Relaxed crystal structures

Ba2Ru3O10 (C2/m), relaxed in r2SCAN:
{"group": "C2/m", "cell": {"a": 18.344, "b": 5.856, "c": 7.826, "beta": 112.14}, "sites": [["Ba", "4i", 0.1117, 0, 0.7279], ["Ba", "4i", 0.2133, 0, 0.2988], ["Ru", "4g", 0, 0.2603, 0], ["Ru", "4i", 0.3189, 0, 0.9822], ["Ru", "4i", 0.4184, 0, 0.5259], ["O", "4e", 0.25, 0.25, 0], ["O", "4h", 0, 0.2951, 0.5], ["O", "4i", 0.0198, 0, 0.1616], ["O", "4i", 0.269, 0, 0.7324], ["O", "4i", 0.3633, 0, 0.2625], ["O", "4i", 0.4747, 0, 0.8042], ["O", "8j", 0.1082, 0.2657, 0.0191], ["O", "8j", 0.1367, 0.2599, 0.4566]]}

Ba3CeRu2O9 (P63/mmc), relaxed in r2SCAN:
{"group": "P6_3/mmc", "cell": {"a": 5.907, "c": 14.654}, "sites": [["Ba", "2b", 0, 0, 0.25], ["Ba", "4f", "1/3", "2/3", 0.1002], ["Ce", "2a", 0, 0, 0], ["Ru", "4f", "1/3", "2/3", 0.6658], ["O", "6h", 0.5096, 0.0192, 0.25], ["O", "12k", 0.1756, 0.3512, 0.5886]]}

Li2RuO3 (C2/m), relaxed in r2SCAN:
{"group": "C2/m", "cell": {"a": 5.156, "b": 8.304, "c": 5.193, "beta": 110.02}, "sites": [["Li", "2a", 0, 0, 0], ["Li", "2d", 0, 0.5, 0.5], ["Li", "4g", 0, 0.3327, 0], ["Ru", "4h", 0, 0.1486, 0.5], ["O", "4i", 0.2526, 0, 0.7653], ["O", "8j", 0.2544, 0.1739, 0.2782]]}

KRuO4 (I41/a), relaxed in r2SCAN:
{"group": "I4_1/a", "origin": 2, "cell": {"a": 5.652, "c": 12.607}, "sites": [["K", "4a", 0, 0.25, 0.125], ["Ru", "4b", 0, 0.25, 0.625], ["O", "16f", 0.1227, 0.0248, 0.6991]]}

Ba2Ru7O18 (P-1), relaxed in r2SCAN:
{"group": "P-1", "cell": {"a": 6.775, "b": 7.16, "c": 7.506, "alpha": 93.48, "beta": 94.39, "gamma": 115.28}, "sites": [["Ba", "2i", 0.3192, 0.6909, 0.1254], ["Ru", "1a", 0, 0, 0], ["Ru", "2i", 0.1759, 0.3841, 0.6998], ["Ru", "2i", 0.1973, 0.8772, 0.6823], ["Ru", "2i", 0.3917, 0.2775, 0.3822], ["O", "2i", 0.085, 0.2675, 0.9146], ["O", "2i", 0.0868, 0.7688, 0.4458], ["O", "2i", 0.1, 0.1298, 0.2529], ["O", "2i", 0.0999, 0.6011, 0.7702], ["O", "2i", 0.2728, 0.9942, 0.9277], ["O", "2i", 0.2903, 0.1738, 0.612], ["O", "2i", 0.3169, 0.512, 0.4854], ["O", "2i", 0.4801, 0.5605, 0.81], ["O", "2i", 0.4927, 0.913, 0.6674]]}

Ba3ZrRu2O9 (P63/mmc), relaxed in r2SCAN:
{"group": "P6_3/mmc", "cell": {"a": 5.804, "c": 14.29}, "sites": [["Ba", "2b", 0, 0, 0.25], ["Ba", "4f", "1/3", "2/3", 0.0922], ["Zr", "2a", 0, 0, 0], ["Ru", "4f", "1/3", "2/3", 0.6637], ["O", "6h", 0.5105, 0.021, 0.25], ["O", "12k", 0.1704, 0.3408, 0.5833]]}

Ba3NiRu2O9 (P63/mmc), relaxed in r2SCAN:
{"group": "P6_3/mmc", "cell": {"a": 5.742, "c": 14.127}, "sites": [["Ba", "2b", 0, 0, 0.25], ["Ba", "4f", "1/3", "2/3", 0.0883], ["Ni", "2a", 0, 0, 0], ["Ru", "4f", "1/3", "2/3", 0.654], ["O", "6h", 0.5157, 0.0314, 0.25], ["O", "12k", 0.1704, 0.3408, 0.5823]]}

Gd2Ru2O7 (Fd-3m), relaxed in r2SCAN:
{"group": "Fd-3m", "origin": 2, "cell": {"a": 10.233}, "sites": [["Gd", "16c", 0, 0, 0], ["Ru", "16d", 0.5, 0.5, 0.5], ["O", "8a", 0.125, 0.125, 0.125], ["O", "48f", 0.416, 0.125, 0.125]]}

Ba5Co5O14 (P-3m1), relaxed in r2SCAN:
{"group": "P-3m1", "cell": {"a": 5.656, "c": 11.788}, "sites": [["Ba", "1a", 0, 0, 0], ["Ba", "2d", "1/3", "2/3", 0.228], ["Ba", "2d", "1/3", "2/3", 0.5804], ["Co", "1b", 0, 0, 0.5], ["Co", "2c", 0, 0, 0.2945], ["Co", "2d", "1/3", "2/3", 0.8587], ["O", "2d", "1/3", "2/3", 0.0056], ["O", "6i", 0.1475, 0.8525, 0.3984], ["O", "6i", 0.1612, 0.8388, 0.8009]]}

Ba3MgRu2O9 (P63/mmc), relaxed in r2SCAN:
{"group": "P6_3/mmc", "cell": {"a": 5.773, "c": 14.167}, "sites": [["Ba", "2b", 0, 0, 0.25], ["Ba", "4f", "1/3", "2/3", 0.0905], ["Mg", "2a", 0, 0, 0], ["Ru", "4f", "1/3", "2/3", 0.6536], ["O", "6h", 0.5165, 0.033, 0.25], ["O", "12k", 0.1717, 0.3434, 0.5833]]}
